Relaxed point defects in AlSiCN (P3m1)

Each is one defect in a periodic cell, named by the atoms that it adds and removes. Nearby atoms may have rearranged, and its site needn't be the most stable one. Unless it was free, the lattice is the bulk crystal's, which may come from another functional.

One interstitial Mg atom (Al16C16MgN16Si16, charge +2), loosely relaxed in r2SCAN:
65
Lattice="7.7269 2.6767 -5.0218 -1.5454 8.03 -5.0218 7.7269 2.6767 5.0218" pbc="T T T"
Al 6.001 10.6 -9.858
Si 7.734 9.817 -7.575
Si 4.604 9.792 -7.532
C 6.175 10.702 -7.052
C 4.635 8.026 -6.987
C 7.727 8.037 -7.031
C 9.29 10.699 -7.044
Al 3.133 5.311 -4.997
Al 6.19 5.351 -5.024
Al 4.696 8.019 -4.998
Al 7.718 8.067 -5.035
Al 10.84 8.065 -5.004
Al 9.274 10.709 -5.025
Al 12.347 10.675 -5.004
Al 9.276 5.57 -4.832
Al 1.738 7.92 -4.846
N 4.67 4.429 -4.357
N 7.771 4.438 -4.4
N 6.228 7.129 -4.357
N 0.006 7.182 -4.393
N 4.642 9.81 -4.354
N 7.712 9.838 -4.378
N 3.217 7.068 -4.308
N 9.275 7.277 -4.313
N 10.805 9.826 -4.34
N 12.248 12.424 -4.313
Si 4.654 4.458 -2.55
Si 7.729 4.463 -2.557
Si 10.821 4.459 -2.554
Si 12.353 7.144 -2.555
Si 7.721 9.751 -2.604
Si 13.899 9.824 -2.554
Si 1.553 4.476 -2.548
Si 3.139 7.112 -2.508
Si 6.196 7.129 -2.55
Si 9.279 7.183 -2.51
Si 4.631 9.806 -2.547
Si 10.827 9.811 -2.534
C 1.54 2.69 -1.957
C 4.642 2.687 -1.974
C 3.104 5.339 -1.974
C 6.192 5.35 -2.005
C 9.275 5.367 -2.032
C 12.359 5.353 -2.01
C 4.657 8.031 -1.975
C 7.723 8.024 -1.974
C 10.824 8.037 -1.964
C 13.889 8.044 -2
C 9.275 10.708 -1.957
Mg 1.544 0.9 -0.921
Al 4.637 2.68 0.017
Al 7.711 2.687 -0.014
Al 12.33 5.346 -0.014
Al 6.167 5.365 -0.005
Al 9.257 5.367 -0.015
Al 7.726 8.032 0.017
N 3.058 1.76 0.627
N 7.716 4.471 0.636
N 10.792 4.467 0.643
N 4.629 4.463 0.663
N 6.179 7.147 0.664
N 9.281 7.14 0.667
Si 7.66 4.503 2.41
Si 10.872 4.503 2.416
C 7.718 2.68 3.066

One interstitial Mg atom (Al16C16MgN16Si16), loosely relaxed in r2SCAN:
65
Lattice="7.7269 2.6767 -5.0218 -1.5454 8.03 -5.0218 7.7269 2.6767 5.0218" pbc="T T T"
Si 7.701 9.761 -7.659
Si 4.646 9.793 -7.564
C 4.671 8.021 -7.01
C 7.731 8.02 -7.023
C 9.28 10.701 -6.999
Al 6.161 5.365 -5.053
Al 1.539 8.034 -5.053
Al 3.102 5.394 -5.023
Al 4.606 8.001 -5.022
Al 7.721 8.03 -5.032
Al 5.989 10.592 -4.863
Al 9.48 10.587 -4.88
N 4.622 4.466 -4.386
N 7.699 4.477 -4.386
N 6.171 7.147 -4.386
N 9.269 7.141 -4.362
N -0.024 7.163 -4.41
N 7.734 9.854 -4.427
N 12.358 12.493 -4.362
N 3.062 7.154 -4.344
N 10.948 9.739 -4.304
N 4.504 9.752 -4.316
Si 4.612 4.463 -2.586
Si 7.674 4.491 -2.612
Si 10.853 4.507 -2.637
Si 12.375 7.132 -2.58
Si 6.169 7.155 -2.586
Si 7.722 9.816 -2.594
Si 13.919 9.806 -2.58
Si 1.569 4.486 -2.514
Si 3.11 7.128 -2.525
Si 9.294 7.137 -2.543
Si 4.622 9.779 -2.513
Si 10.887 9.774 -2.506
C 9.295 10.691 -2.053
C 1.554 2.676 -2.047
C 4.636 2.669 -2.036
C 7.718 2.677 -1.968
C 3.102 5.354 -1.979
C 6.16 5.363 -2.028
C 9.268 5.357 -1.969
C 12.372 5.354 -2
C 4.644 8.017 -1.977
C 7.733 8.033 -2.036
C 10.84 8.003 -1.99
C 13.925 8.02 -2.03
C 6.183 10.695 -2.049
Mg 9.275 3.565 -0.943
Al 1.517 2.689 -0.039
Al 4.597 2.67 -0.043
Al 3.124 5.308 0.006
Al 6.191 5.348 -0.028
Al 12.359 5.358 -0.009
Al 4.693 8.024 0.007
Al 7.714 8.068 -0.042
Al 9.275 5.58 0.148
N 3.057 1.793 0.613
N 4.667 4.429 0.638
N 7.766 4.44 0.609
N 10.785 4.435 0.597
N 6.225 7.128 0.638
N 9.262 7.283 0.706
Si 10.812 4.463 2.429
Si 7.746 4.449 2.469
Al 7.701 2.695 4.982
